Relaxed point defects in Ba3Ca2As2Te2 (R-3m)

Each is one defect in a periodic cell, named by the atoms that it adds and removes. Nearby atoms may have rearranged, and its site needn't be the most stable one. Unless it was free, the lattice is the bulk crystal's, which may come from another functional.

One Te vacancy (As14Ba21Ca14Te13, net moment 1 μB), relaxed in r2SCAN+rVV10:
62
Lattice="12.2374 4.2392 0 -14.6849 -16.9566 0 9.7899 2.8261 -16.1238" pbc="T T T"
Ba -4.852 -14.107 -16.08
Ba 2.407 -9.867 -16.08
Ba 7.341 -1.462 -16.081
Te -2.45 -12.716 -14.077
Te 0 -8.483 -14.076
Te 4.896 -8.492 -14.096
Te 7.345 -4.239 -14.076
Te 9.778 0.004 -14.096
Te 14.685 0 -14.074
Te 17.144 4.246 -14.095
Ba 0.003 -11.31 -12.024
Ba 2.451 -7.063 -12.027
Ba 7.34 -7.067 -12.026
Ba 4.892 -2.826 -12.026
Ba 9.791 -2.826 -12.024
Ba 7.344 1.412 -12.026
Ba 12.237 1.408 -12.03
As -2.447 -9.897 -9.995
As 2.451 -9.891 -9.993
As -0.005 -5.651 -9.994
As 4.888 -5.653 -9.99
As 7.346 -1.42 -9.988
As 9.789 2.826 -9.995
As 14.689 2.833 -9.99
Ca -2.448 -12.721 -9.156
Ca 0.001 -8.479 -9.161
Ca 4.896 -8.478 -9.154
Ca 2.439 -4.232 -9.159
Ca 7.34 -4.249 -9.158
Ca 4.907 0.002 -9.155
Ca 9.788 0.002 -9.154
Ca -2.439 -9.892 -6.973
Ca 2.444 -9.883 -6.972
Ca -0.005 -5.66 -6.973
Ca 4.877 -5.648 -6.969
Ca 2.46 -1.398 -6.968
Ca 7.348 -1.431 -6.967
Ca 9.789 2.827 -6.978
As -7.334 -12.719 -6.108
As -2.454 -12.723 -6.109
As 0 -8.478 -6.126
As 7.339 -4.257 -6.12
As 2.434 -4.226 -6.12
As 4.914 0.006 -6.118
As 9.789 0.009 -6.108
Ba -4.895 -11.262 -4.143
Ba 0.005 -11.297 -4.089
Ba -2.445 -7.071 -4.088
Ba 2.44 -7.062 -4.089
Ba 0.036 -2.844 -4.144
Ba 4.895 -2.825 -4.081
Ba 7.308 1.394 -4.142
Te -9.753 -14.127 -2.051
Te -7.324 -9.92 -2.053
Te -2.463 -9.924 -2.051
Te -0.02 -5.62 -2.052
Te 2.414 -1.413 -2.054
Te 7.359 -1.381 -2.054
Ba -4.898 -8.475 0.001
Ba 0 -8.478 -0.007
Ba 2.452 -4.238 0.001
Ba 4.895 -0.004 0.001
